Relaxed structures from a DFT study of interstitial H in amorphous In-Ga oxide (In:Ga = 2:1)

They can include metastable forms and reference structures, such as a clean host or a free molecule. Learned potentials proposed many of the starting structures, and made any amorphous part.

A periodic cell (Ga24HIn48O108, charge +1), relaxed in r2SCAN:
181
Lattice="13.1881 0 0 0 13.1881 0 0 0 13.1881" pbc="T T T"
In 2.485 0.834 0.241
In 8.363 1.004 0.204
O 11.878 10.603 0.345
H 6.53 12.173 0.328
O 7.494 7.367 0.37
In 0.655 11.225 0.373
O 10.233 12.946 0.527
O 10.563 8.155 0.604
O 2.68 11.877 0.554
O 2.442 6.962 0.75
Ga 8.806 8.523 0.942
O 8.217 10.256 0.879
O 3.728 3.628 0.95
Ga 0.61 7.025 0.98
In 11.858 0.989 1.088
In 9.981 4.075 1.117
O 0.682 0.415 1.272
O 11.851 3.093 1.292
Ga 3.884 10.729 1.314
O 6.383 1.998 1.357
Ga 0.224 4.029 1.398
O 7.609 4.792 1.459
O 0.391 8.786 1.514
Ga 11.731 9.288 1.635
O 7.591 12.852 1.676
O 9.039 2.345 1.856
O 5.584 8.44 1.871
O 3.552 0.884 2.109
O 12.968 5.786 2.071
In 9.398 11.846 2.151
In 6.835 6.648 2.381
In 3.624 7.579 2.418
O 5.199 11.387 2.398
In 5.69 0.286 2.464
Ga 7.13 3.289 2.456
O 4.794 5.935 2.548
O 0.642 11.271 2.647
O 3.11 9.633 2.722
O 1.329 3.59 2.771
O 10.08 5.315 2.808
O 8.305 8.261 2.754
In 6.785 10.001 2.794
In 3.372 2.907 2.948
O 10.878 10.474 2.906
O 10.951 0.211 2.999
In 1.857 13.079 3.134
O 11.677 8.088 3.221
Ga 11.517 6.255 3.433
O 5.436 3.439 3.454
In 1.018 9.319 3.522
In 9.739 1.786 3.745
O 1.951 7.318 3.849
O 8.411 10.838 3.841
In 9.844 8.836 4.047
In 12.149 11.931 4.046
In 1.335 5.234 4.077
O 7.978 3.11 4.167
Ga 5.033 5.233 4.292
O 6.985 5.814 4.254
Ga 3.9 10.319 4.315
O 5.715 0.638 4.487
O 2.627 1.513 4.54
O 3.119 11.934 4.5
O 0.355 0.178 4.566
O 3.208 4.459 4.551
O 10.699 3.354 4.733
In 8.936 5.019 4.658
O 5.592 9.782 4.678
O 12.627 5.588 4.763
O 10.027 6.833 5.023
O 8.837 0.464 5.081
O 0.045 10.291 5.122
In 6.192 2.54 5.272
O 4.644 6.864 5.34
O 2.689 9.524 5.521
In 4.04 0.223 5.701
Ga 1.175 1.253 5.823
In 8.988 11.591 5.76
In 2.785 7.469 5.949
O 11.077 11.854 5.929
O 5.449 4.404 6.048
O 9.811 9.44 6.031
Ga 11.378 2.935 6.337
Ga 6.317 9.569 6.353
O 7.244 8.046 6.494
In 1.532 11.101 6.467
In 3.372 3.836 6.641
O 1.678 5.734 6.577
Ga 8.819 1.226 6.722
O 4.521 2.035 6.684
In 6.204 6.242 6.693
In 12.762 6.206 6.712
In 11.803 9.911 6.72
O 7.189 11.147 6.725
O 12.451 1.447 6.774
O 1.555 2.772 6.838
O 8.257 5.401 6.778
O 2.132 13.095 6.841
In 9.263 7.497 6.914
O 7.253 2.1 7.083
O 12.986 8.21 7.195
O 9.845 2.631 7.292
O 12.154 4.176 7.526
O 4.816 12.511 7.567
O 9.344 12.97 7.695
O 12.985 11.359 7.843
O 10.967 6.632 7.931
O 2.995 7.696 8.003
In 11.56 12.943 7.955
In 8.304 3.808 8.143
O 5.43 9.677 8.159
Ga 6.306 11.569 8.331
In 5.604 1.7 8.423
O 2.422 10.645 8.399
In 0.241 2.634 8.451
O 3.802 4.654 8.537
O 11.005 9.401 8.619
Ga 3.601 9.255 8.694
In 2.186 5.9 8.804
O 5.873 6.529 8.776
In 3.082 12.716 8.827
O 8.693 8.19 8.921
Ga 11.353 5.109 9.025
Ga 12.159 7.936 9.005
O 13.176 6.122 9.191
O 6.557 0.01 9.393
O 6.601 3.389 9.39
O 12.162 1.297 9.516
O 9.507 4.929 9.456
O 7.841 10.887 9.479
O 3.887 1.38 9.602
In 6.675 8.256 9.558
Ga 9.624 10.072 9.582
O 1.234 12.932 9.712
In 8.699 13.014 9.725
O 8.954 1.993 9.836
O 1.489 3.594 9.805
O 10.588 11.911 9.761
In 0.53 10.942 9.862
Ga 9.229 6.719 9.966
O 0.173 8.905 10.02
In 5.288 5.057 10.19
O 11.873 4.064 10.471
O 3.518 8.838 10.484
O 4.13 11.719 10.51
O 10.918 7.171 10.577
Ga 2.822 2.498 10.663
O 7.682 6.654 10.879
Ga 0.102 0.605 11.002
In 10.726 2.41 10.95
Ga 7.678 2.794 10.994
O 2.152 6.184 10.976
In 0.406 4.946 11.176
In 5.393 0 11.27
In 1.563 8.133 11.317
O 6.354 9.254 11.316
O 3.938 3.81 11.356
O 9.63 9.917 11.441
Ga 3.501 10.373 11.552
O 12.889 12.033 11.607
O 1.539 1.613 11.715
O 6.633 4.128 11.846
O 8.669 12.624 11.769
O 6.781 1.463 11.898
O 1.644 10.17 11.866
In 7.715 10.708 11.927
In 10.795 11.699 12.011
O 4.913 6.272 12.125
O 11.921 1.277 12.163
O 4.148 1.206 12.351
O 9.155 2.863 12.364
Ga 11.111 7.024 12.401
O 12.986 6.94 12.47
In 7.885 5.549 12.611
O 10.019 5.574 12.818
In 5.55 8.091 12.824
O 6.038 11.794 12.752
In 3.188 5.235 12.877
In 5.268 2.853 12.957
O 1.115 4.457 13.046
O 4.11 9.595 13.103

A periodic cell (Ga24HIn48O108, charge +1), relaxed in HSE06:
181
Lattice="13.1881 0 0 0 13.1881 0 0 0 13.1881" pbc="T T T"
In 2.503 0.788 0.236
In 8.387 1.003 0.2
H 6.546 12.179 0.306
O 7.484 7.35 0.378
O 11.897 10.603 0.357
In 0.655 11.237 0.392
O 2.695 11.851 0.53
O 10.253 12.941 0.528
O 10.547 8.175 0.577
O 2.435 6.95 0.767
Ga 8.793 8.511 0.942
O 8.216 10.246 0.873
O 3.765 3.669 0.956
Ga 0.606 7.047 0.989
In 11.872 0.989 1.081
In 10.005 4.061 1.129
O 0.684 0.381 1.253
O 11.88 3.087 1.294
Ga 3.907 10.721 1.307
O 6.368 2.006 1.38
Ga 0.237 4.052 1.391
O 7.589 4.794 1.462
O 0.379 8.783 1.582
Ga 11.718 9.286 1.644
O 7.61 12.869 1.663
O 9.057 2.343 1.85
O 5.579 8.438 1.859
O 12.933 5.794 2.031
O 3.541 0.898 2.099
In 9.402 11.843 2.144
In 6.817 6.643 2.382
In 3.617 7.584 2.403
O 5.231 11.395 2.367
In 5.708 0.289 2.47
Ga 7.108 3.306 2.466
O 4.786 5.961 2.594
O 3.138 9.638 2.718
O 0.67 11.283 2.662
O 1.362 3.66 2.762
O 10.079 5.277 2.826
O 8.284 8.263 2.752
In 6.785 9.992 2.788
In 3.379 2.925 2.942
O 10.875 10.478 2.913
O 10.952 0.213 2.994
In 1.865 13.09 3.141
O 11.593 8.058 3.187
Ga 11.522 6.231 3.395
O 5.423 3.449 3.473
In 1.062 9.358 3.54
In 9.733 1.781 3.739
O 1.968 7.329 3.85
O 8.397 10.85 3.821
In 9.824 8.81 4.043
In 12.148 11.94 4.044
In 1.357 5.25 4.122
O 7.969 3.106 4.159
O 6.983 5.804 4.241
Ga 5.036 5.24 4.321
Ga 3.912 10.334 4.313
O 5.71 0.659 4.481
O 2.629 1.515 4.533
O 3.174 11.963 4.459
O 0.352 0.192 4.551
O 3.21 4.452 4.587
O 10.684 3.325 4.748
In 8.918 5.017 4.661
O 12.634 5.614 4.745
O 5.593 9.784 4.686
O 9.984 6.821 5.042
O 8.847 0.466 5.088
O 0.042 10.304 5.126
In 6.194 2.546 5.277
O 4.651 6.85 5.391
O 2.665 9.547 5.487
In 4.046 0.228 5.7
In 8.982 11.59 5.732
Ga 1.187 1.245 5.815
In 2.799 7.493 5.933
O 11.063 11.847 5.918
O 9.797 9.434 6.007
O 5.456 4.396 6.066
Ga 11.366 2.923 6.35
Ga 6.324 9.562 6.36
O 7.223 8.028 6.516
In 1.505 11.091 6.493
O 1.651 5.793 6.551
Ga 8.817 1.222 6.728
O 4.529 2.027 6.693
In 3.382 3.815 6.656
In 6.194 6.227 6.736
In 12.74 6.222 6.695
In 11.775 9.921 6.709
O 7.203 11.137 6.723
O 12.445 1.44 6.782
O 1.561 2.759 6.833
O 8.23 5.381 6.788
O 2.136 13.072 6.821
In 9.246 7.493 6.914
O 7.249 2.089 7.083
O 12.94 8.221 7.179
O 9.831 2.629 7.301
O 12.159 4.167 7.521
O 4.825 12.519 7.575
O 9.355 12.98 7.707
O 12.96 11.36 7.847
O 10.965 6.624 7.926
O 2.998 7.737 7.976
In 11.554 12.951 7.96
In 8.299 3.801 8.149
O 5.441 9.685 8.171
Ga 6.321 11.564 8.328
In 5.614 1.674 8.423
In 0.247 2.626 8.434
O 2.426 10.654 8.387
O 3.756 4.686 8.524
O 10.965 9.395 8.595
Ga 3.613 9.275 8.703
In 2.179 5.966 8.77
O 5.862 6.51 8.812
In 3.086 12.709 8.83
O 8.682 8.138 8.908
Ga 11.367 5.106 9.016
Ga 12.136 7.944 8.984
O 13.186 6.122 9.161
O 6.601 3.371 9.394
O 9.522 4.915 9.438
O 6.559 13.185 9.406
O 12.177 1.302 9.514
O 7.864 10.899 9.476
O 3.894 1.37 9.595
In 6.7 8.216 9.578
Ga 9.646 10.124 9.587
O 1.238 12.914 9.71
In 8.706 13.02 9.734
O 1.479 3.523 9.823
O 10.597 11.922 9.762
O 8.963 1.984 9.859
In 0.509 10.953 9.863
Ga 9.245 6.696 9.961
O 0.154 8.924 9.988
In 5.267 5.035 10.2
O 11.874 4.082 10.48
O 3.472 8.859 10.481
O 4.096 11.734 10.542
O 10.925 7.157 10.578
Ga 2.832 2.463 10.683
O 2.126 6.2 10.945
O 7.717 6.632 10.899
Ga 0.102 0.604 11
In 10.735 2.423 10.952
Ga 7.677 2.784 11.006
In 0.443 4.906 11.14
In 5.391 0 11.276
In 1.509 8.134 11.296
O 6.396 9.228 11.317
O 3.926 3.808 11.355
O 9.645 9.942 11.436
Ga 3.457 10.376 11.567
O 12.88 12.035 11.602
O 1.557 1.566 11.729
O 8.69 12.62 11.77
O 6.787 1.456 11.917
O 6.633 4.123 11.853
O 1.611 10.146 11.894
In 7.732 10.706 11.924
In 10.804 11.697 12.025
O 4.886 6.285 12.111
O 11.925 1.292 12.159
O 4.151 1.222 12.341
O 9.162 2.859 12.362
Ga 11.118 7.019 12.404
O 12.994 6.989 12.481
In 7.899 5.533 12.626
O 6.068 11.8 12.728
In 5.554 8.087 12.814
In 3.184 5.24 12.875
O 10.027 5.57 12.85
In 5.273 2.854 12.968
O 1.118 4.467 13.027
O 4.132 9.6 13.089

A periodic cell (Ga24HIn48O108, charge -1), relaxed in r2SCAN:
181
Lattice="13.1881 0 0 0 13.1881 0 0 0 13.1881" pbc="T T T"
In 2.397 0.859 0.185
In 8.383 0.987 0.259
O 11.907 10.534 0.324
O 7.515 7.346 0.354
In 0.66 11.184 0.435
O 5.391 12.566 0.446
O 2.617 11.946 0.54
O 10.531 8.171 0.603
O 10.268 12.81 0.572
O 2.47 7.032 0.714
Ga 8.773 8.551 0.93
O 8.137 10.288 0.896
O 3.812 3.705 0.974
Ga 0.643 7.072 0.984
In 11.732 1.061 1.117
O 11.988 3.177 1.053
In 10.07 4.077 1.079
Ga 4.248 11.234 1.068
O 0.589 0.482 1.269
O 6.494 2.085 1.322
Ga 0.313 4.083 1.373
O 7.632 4.806 1.449
O 0.383 8.791 1.586
O 9.581 2.166 1.668
Ga 11.727 9.265 1.657
O 5.616 8.431 1.855
O 3.442 0.967 2.044
O 12.977 5.815 2.028
O 7.874 13.124 2.056
In 9.448 11.8 2.217
In 5.789 0.257 2.337
In 6.83 6.655 2.367
In 3.626 7.653 2.409
Ga 6.914 3.451 2.458
O 4.773 5.988 2.61
O 8.303 8.249 2.747
O 3.065 9.617 2.706
O 0.623 11.305 2.662
O 5.133 11.297 2.717
O 1.346 3.66 2.797
O 10.106 5.259 2.802
In 3.338 2.909 2.95
In 6.774 9.94 2.9
O 10.897 10.422 2.941
O 10.958 0.149 3.065
In 1.82 13.12 3.09
O 11.616 8.028 3.209
Ga 11.554 6.207 3.364
O 5.355 3.465 3.479
In 1.115 9.373 3.542
In 9.596 1.656 3.678
O 1.956 7.294 3.878
O 8.434 10.744 3.897
O 7.942 3.049 3.989
In 9.837 8.79 4.073
In 12.169 11.923 4.068
In 1.362 5.25 4.18
O 7.005 5.734 4.197
Ga 3.957 10.401 4.155
Ga 5.011 5.255 4.34
O 5.652 0.658 4.372
O 2.626 1.531 4.543
O 3.026 11.934 4.52
O 0.349 0.206 4.561
O 3.217 4.442 4.611
In 8.952 4.95 4.642
O 12.585 5.512 4.742
O 5.554 9.654 4.73
O 10.55 3.254 4.761
O 9.978 6.789 5.049
O 8.767 0.427 5.131
O 0.059 10.287 5.128
In 6.217 2.485 5.242
O 4.652 6.817 5.44
O 2.738 9.559 5.492
In 4.035 0.204 5.661
Ga 1.181 1.261 5.814
In 8.977 11.554 5.799
O 11.061 11.838 5.938
O 5.504 4.355 6.039
In 2.794 7.525 5.953
O 9.817 9.399 6.064
Ga 11.359 2.91 6.33
Ga 6.271 9.529 6.397
In 1.587 11.118 6.423
O 1.622 5.801 6.54
O 4.574 1.989 6.644
O 7.207 8.007 6.586
In 3.419 3.764 6.655
In 12.706 6.219 6.667
In 11.809 9.914 6.721
O 7.147 11.126 6.705
Ga 8.833 1.206 6.758
O 12.46 1.445 6.768
O 1.551 2.796 6.814
O 8.241 5.346 6.793
In 6.185 6.179 6.779
O 2.13 13.118 6.835
In 9.24 7.455 6.925
O 7.267 2.101 7.074
O 12.963 8.204 7.185
O 9.878 2.583 7.359
O 12.163 4.164 7.501
O 4.787 12.491 7.562
O 9.35 12.942 7.718
O 12.991 11.371 7.803
O 10.966 6.623 7.942
O 2.969 7.728 8.018
In 11.566 12.955 7.966
In 8.319 3.764 8.179
O 5.429 9.688 8.214
Ga 6.312 11.596 8.324
In 5.597 1.661 8.438
In 0.271 2.61 8.449
O 2.413 10.673 8.413
O 3.827 4.717 8.462
O 11.041 9.428 8.65
Ga 3.59 9.276 8.724
In 2.169 5.892 8.763
O 5.832 6.551 8.818
In 3.042 12.779 8.83
O 8.736 8.147 8.93
Ga 11.408 5.084 9.02
Ga 12.168 7.936 9.008
O 13.165 6.122 9.196
O 6.542 0.005 9.381
O 3.73 1.524 9.379
O 6.576 3.382 9.391
O 9.569 4.887 9.447
O 7.92 10.893 9.41
O 12.106 1.352 9.501
In 6.729 8.244 9.549
Ga 9.669 10.117 9.601
O 1.125 13.011 9.611
In 8.671 13.008 9.747
O 8.899 1.989 9.832
O 1.508 3.626 9.772
In 0.518 10.97 9.806
O 10.618 11.952 9.789
Ga 9.275 6.675 9.964
O 0.218 8.922 9.977
In 5.291 5.067 10.204
O 11.891 4.068 10.511
O 3.526 8.891 10.519
O 10.936 7.198 10.59
O 3.849 11.895 10.644
Ga 2.839 2.475 10.701
O 7.706 6.525 10.822
In 10.681 2.434 10.939
O 2.164 6.199 10.93
Ga 0.031 0.606 10.986
Ga 7.622 2.768 11.01
In 0.456 4.914 11.173
O 3.907 3.892 11.325
In 1.545 8.111 11.317
O 6.562 9.134 11.353
H 6.219 11.499 11.434
O 9.661 9.982 11.462
Ga 3.405 10.413 11.588
O 12.964 12.003 11.593
In 5.358 13.074 11.559
O 1.399 1.686 11.693
O 8.686 12.699 11.813
O 6.726 1.441 11.929
O 6.586 4.124 11.855
O 1.623 10.06 12.008
In 7.76 10.759 11.957
In 10.863 11.748 12.031
O 11.745 1.128 12.119
O 3.958 1.378 12.1
O 4.934 6.333 12.136
O 9.092 2.917 12.325
Ga 11.125 7.048 12.413
O 13 6.972 12.482
In 7.903 5.516 12.599
O 10.041 5.59 12.81
In 5.565 8.147 12.838
In 5.239 2.828 12.935
In 3.244 5.289 12.877
O 1.221 4.516 13.038
O 4.347 9.851 13.061

A periodic cell (Ga24HIn48O108, charge -1), relaxed in HSE06:
181
Lattice="13.1881 0 0 0 13.1881 0 0 0 13.1881" pbc="T T T"
In 2.407 0.817 0.169
In 8.407 0.988 0.243
O 11.924 10.544 0.342
O 7.507 7.324 0.361
In 0.651 11.235 0.455
O 2.637 11.919 0.514
O 5.365 12.589 0.474
O 10.517 8.193 0.573
O 10.284 12.813 0.56
O 2.459 7.008 0.746
Ga 8.76 8.535 0.929
O 8.145 10.274 0.879
O 3.844 3.74 0.979
Ga 0.635 7.093 0.997
In 11.748 1.047 1.099
O 12.013 3.152 1.11
In 10.108 4.064 1.096
Ga 4.263 11.221 1.072
O 0.567 0.38 1.204
O 6.477 2.082 1.344
Ga 0.322 4.108 1.369
O 7.601 4.803 1.453
O 9.573 2.17 1.667
O 0.37 8.785 1.653
Ga 11.72 9.264 1.66
O 5.615 8.421 1.845
O 3.355 1.002 2.033
O 12.941 5.821 1.995
O 7.896 13.11 2.013
In 9.464 11.795 2.203
In 5.843 0.24 2.346
In 6.811 6.643 2.364
In 3.62 7.655 2.402
Ga 6.902 3.452 2.473
O 4.765 6.01 2.652
O 8.283 8.245 2.746
O 3.09 9.618 2.712
O 0.647 11.315 2.686
O 5.163 11.286 2.71
O 1.377 3.731 2.789
O 10.108 5.223 2.819
In 3.337 2.928 2.948
In 6.773 9.915 2.905
O 10.9 10.427 2.945
O 10.957 0.148 3.052
In 1.823 13.126 3.098
O 11.54 8.005 3.174
Ga 11.55 6.194 3.351
O 5.343 3.468 3.494
In 1.15 9.406 3.56
In 9.611 1.663 3.675
O 1.974 7.308 3.886
O 8.427 10.748 3.874
O 7.936 3.037 3.994
In 9.817 8.776 4.064
In 12.174 11.935 4.067
In 1.382 5.275 4.209
O 7.003 5.712 4.179
Ga 3.974 10.415 4.154
O 5.644 0.671 4.36
Ga 5.011 5.256 4.364
O 0.337 0.247 4.529
O 2.636 1.535 4.548
O 3.059 11.955 4.499
O 3.215 4.441 4.646
In 8.935 4.945 4.644
O 12.603 5.555 4.736
O 5.557 9.663 4.743
O 10.543 3.242 4.772
O 8.784 0.425 5.122
O 9.941 6.779 5.052
O 0.065 10.306 5.137
In 6.21 2.49 5.245
O 4.662 6.805 5.478
O 2.724 9.577 5.475
In 4.037 0.209 5.661
Ga 1.193 1.256 5.805
In 8.976 11.551 5.768
In 2.818 7.548 5.94
O 11.051 11.832 5.92
O 9.812 9.393 6.037
O 5.506 4.349 6.056
Ga 11.349 2.903 6.339
Ga 6.282 9.52 6.408
In 1.576 11.109 6.446
O 1.611 5.857 6.532
O 7.195 7.987 6.578
O 4.58 1.983 6.653
In 3.425 3.749 6.671
In 12.705 6.237 6.667
In 11.79 9.927 6.711
O 7.168 11.112 6.708
Ga 8.826 1.199 6.75
O 12.452 1.442 6.769
O 1.557 2.783 6.814
O 8.221 5.324 6.795
In 6.182 6.167 6.81
O 2.127 13.101 6.822
In 9.229 7.449 6.916
O 7.262 2.088 7.067
O 12.923 8.221 7.18
O 9.861 2.579 7.353
O 12.165 4.158 7.494
O 4.789 12.486 7.561
O 9.364 12.954 7.721
O 12.964 11.379 7.807
O 10.966 6.615 7.931
O 2.987 7.766 7.997
In 11.561 12.97 7.962
In 8.314 3.755 8.175
O 5.444 9.69 8.226
Ga 6.325 11.591 8.318
In 5.606 1.644 8.438
In 0.272 2.612 8.431
O 2.415 10.682 8.406
O 3.785 4.735 8.459
O 10.989 9.418 8.621
In 2.173 5.961 8.739
Ga 3.603 9.3 8.736
O 5.834 6.524 8.848
In 3.054 12.77 8.838
O 8.71 8.067 8.9
Ga 11.418 5.086 9.008
Ga 12.14 7.948 8.991
O 13.176 6.126 9.159
O 3.748 1.508 9.386
O 6.581 3.366 9.393
O 9.581 4.867 9.427
O 7.94 10.905 9.411
O 6.556 13.186 9.365
O 12.127 1.355 9.493
In 6.75 8.2 9.575
Ga 9.7 10.195 9.602
O 1.146 12.989 9.623
In 8.671 13.02 9.75
O 8.909 1.985 9.846
O 1.5 3.568 9.783
In 0.502 10.984 9.799
O 10.623 11.973 9.783
Ga 9.282 6.644 9.955
O 0.182 8.947 9.962
In 5.276 5.048 10.219
O 11.895 4.086 10.509
O 3.474 8.916 10.52
O 10.937 7.176 10.588
Ga 2.849 2.455 10.705
O 3.856 11.894 10.666
In 10.687 2.451 10.93
O 2.128 6.226 10.904
O 7.739 6.504 10.855
Ga 0.032 0.609 10.98
Ga 7.621 2.76 11.016
In 0.489 4.883 11.135
O 3.89 3.895 11.327
In 1.49 8.129 11.305
O 6.587 9.118 11.355
O 9.68 10.007 11.451
H 6.231 11.5 11.453
Ga 3.371 10.42 11.614
O 12.937 12.01 11.573
In 5.359 13.069 11.59
O 1.425 1.645 11.699
O 8.698 12.695 11.808
O 6.737 1.433 11.943
O 6.582 4.117 11.861
O 1.596 10.054 12.039
In 7.777 10.754 11.95
In 10.868 11.737 12.04
O 11.761 1.174 12.111
O 3.976 1.387 12.111
O 4.9 6.35 12.124
O 9.097 2.918 12.318
Ga 11.128 7.044 12.414
O 13.001 7.026 12.498
In 7.92 5.491 12.619
O 10.055 5.58 12.846
In 5.572 8.143 12.832
In 3.236 5.291 12.88
In 5.244 2.829 12.952
O 1.211 4.521 13.017
O 4.366 9.852 13.052

A periodic cell (Ga24In48O108), relaxed in r2SCAN:
180
Lattice="13.1881 0 0 0 13.1881 0 0 0 13.1881" pbc="T T T"
In 2.438 0.885 0.21
In 8.327 0.986 0.237
O 11.98 10.532 0.3
O 7.509 7.365 0.355
In 0.75 11.217 0.377
O 2.781 11.966 0.392
O 10.248 12.821 0.492
O 10.552 8.176 0.585
O 2.457 6.973 0.73
Ga 4.426 11.195 0.795
Ga 8.798 8.538 0.936
O 3.769 3.655 0.956
Ga 0.628 7.011 0.97
O 8.177 10.276 0.956
In 11.78 1.002 1.08
In 10.042 4.053 1.089
O 0.657 0.407 1.247
O 11.943 3.115 1.175
O 6.442 2.036 1.34
Ga 0.282 4.041 1.387
O 7.605 4.793 1.437
O 0.404 8.751 1.531
Ga 11.76 9.266 1.623
O 9.418 2.186 1.698
O 5.626 8.452 1.854
O 7.788 13.028 1.956
O 3.582 0.895 2.057
O 12.983 5.779 2.063
In 9.458 11.823 2.193
In 6.832 6.669 2.371
In 3.628 7.654 2.386
O 5.213 11.404 2.442
In 5.793 0.283 2.46
Ga 6.946 3.417 2.459
O 4.774 5.987 2.582
O 0.675 11.274 2.615
O 8.325 8.239 2.748
O 1.347 3.606 2.788
O 10.095 5.274 2.79
O 3.057 9.575 2.803
In 6.797 9.996 2.835
In 3.354 2.894 2.947
O 10.93 10.443 2.9
O 10.978 0.158 3.007
In 1.898 13.054 3.099
O 11.657 8.048 3.203
Ga 11.528 6.223 3.405
O 5.367 3.457 3.474
In 1.06 9.318 3.499
In 9.66 1.703 3.69
O 1.932 7.287 3.901
O 8.465 10.768 3.877
O 7.948 3.058 4.019
In 9.857 8.817 4.049
In 12.19 11.913 4.043
In 1.335 5.233 4.131
O 6.993 5.738 4.193
Ga 5.008 5.269 4.319
Ga 3.905 10.322 4.251
O 0.385 0.175 4.533
O 5.718 0.655 4.477
O 2.646 1.506 4.519
O 3.114 11.933 4.502
O 3.208 4.455 4.584
In 8.943 4.975 4.63
O 10.584 3.292 4.75
O 5.603 9.783 4.664
O 12.587 5.527 4.764
O 10.008 6.8 5.021
O 8.836 0.441 5.118
O 0.086 10.273 5.12
In 6.212 2.534 5.267
O 4.655 6.851 5.403
O 2.823 9.561 5.645
In 4.052 0.208 5.687
Ga 1.185 1.245 5.797
In 8.998 11.563 5.783
In 2.778 7.487 5.944
O 11.09 11.84 5.924
O 5.48 4.392 6.044
O 9.834 9.411 6.044
Ga 11.362 2.924 6.326
Ga 6.299 9.552 6.345
O 7.23 8.022 6.467
In 1.569 11.094 6.458
In 3.39 3.812 6.642
O 1.631 5.748 6.566
O 12.454 1.447 6.75
O 4.542 2.023 6.667
In 12.72 6.22 6.695
In 11.805 9.925 6.743
O 7.178 11.133 6.71
Ga 8.842 1.207 6.754
O 1.558 2.769 6.81
O 8.241 5.374 6.772
In 6.185 6.225 6.762
O 2.133 13.098 6.828
In 9.239 7.48 6.899
O 7.274 2.098 7.074
O 12.944 8.213 7.21
O 9.872 2.6 7.346
O 12.143 4.175 7.511
O 4.806 12.492 7.546
O 9.357 12.942 7.723
O 12.984 11.374 7.848
O 10.936 6.639 7.943
O 2.951 7.683 8.002
In 11.561 12.949 7.973
In 8.319 3.794 8.151
O 5.421 9.664 8.15
Ga 6.294 11.57 8.319
In 5.608 1.712 8.423
In 0.251 2.626 8.431
O 2.4 10.647 8.424
O 3.828 4.699 8.49
Ga 3.585 9.243 8.657
O 10.984 9.452 8.671
In 2.158 5.874 8.781
O 5.873 6.584 8.818
In 3.074 12.732 8.81
O 8.679 8.204 8.914
Ga 11.364 5.104 9.026
Ga 12.118 7.954 9.022
O 13.139 6.118 9.199
O 6.52 0.02 9.397
O 6.592 3.41 9.374
O 7.808 10.901 9.448
O 12.145 1.308 9.495
O 3.84 1.421 9.517
O 9.512 4.931 9.464
In 6.681 8.321 9.6
Ga 9.568 10.079 9.636
O 1.224 12.97 9.692
O 8.911 1.975 9.828
O 1.506 3.612 9.766
O 10.549 11.936 9.842
In 8.659 12.996 9.758
In 0.552 10.952 9.859
Ga 9.225 6.729 9.95
O 0.163 8.91 10.009
In 5.282 5.089 10.19
O 3.529 8.81 10.448
O 11.869 4.052 10.479
O 4.111 11.718 10.468
O 10.897 7.212 10.585
Ga 2.835 2.479 10.687
In 10.688 2.411 10.936
O 2.144 6.181 10.948
O 7.692 6.681 10.885
Ga 0.069 0.61 10.993
Ga 7.647 2.801 10.992
In 0.42 4.914 11.17
O 3.921 3.858 11.328
In 1.55 8.117 11.292
In 5.354 13.181 11.299
O 6.369 9.318 11.363
O 9.508 9.984 11.504
Ga 3.497 10.341 11.495
O 12.927 12.028 11.596
O 1.451 1.687 11.702
O 6.612 4.164 11.827
O 1.653 10.145 11.845
O 8.486 12.69 11.814
O 6.699 1.506 11.899
In 10.844 11.637 12.027
O 11.837 1.223 12.136
O 4.913 6.306 12.116
In 7.588 10.833 12.119
O 4.029 1.317 12.197
O 9.102 2.896 12.322
Ga 11.116 7.03 12.402
O 12.986 6.93 12.466
In 7.911 5.543 12.597
O 10.037 5.573 12.816
In 5.553 8.109 12.833
In 5.256 2.859 12.924
In 3.211 5.26 12.868
O 5.817 11.914 12.908
O 1.168 4.484 13.04
O 4.116 9.622 13.087
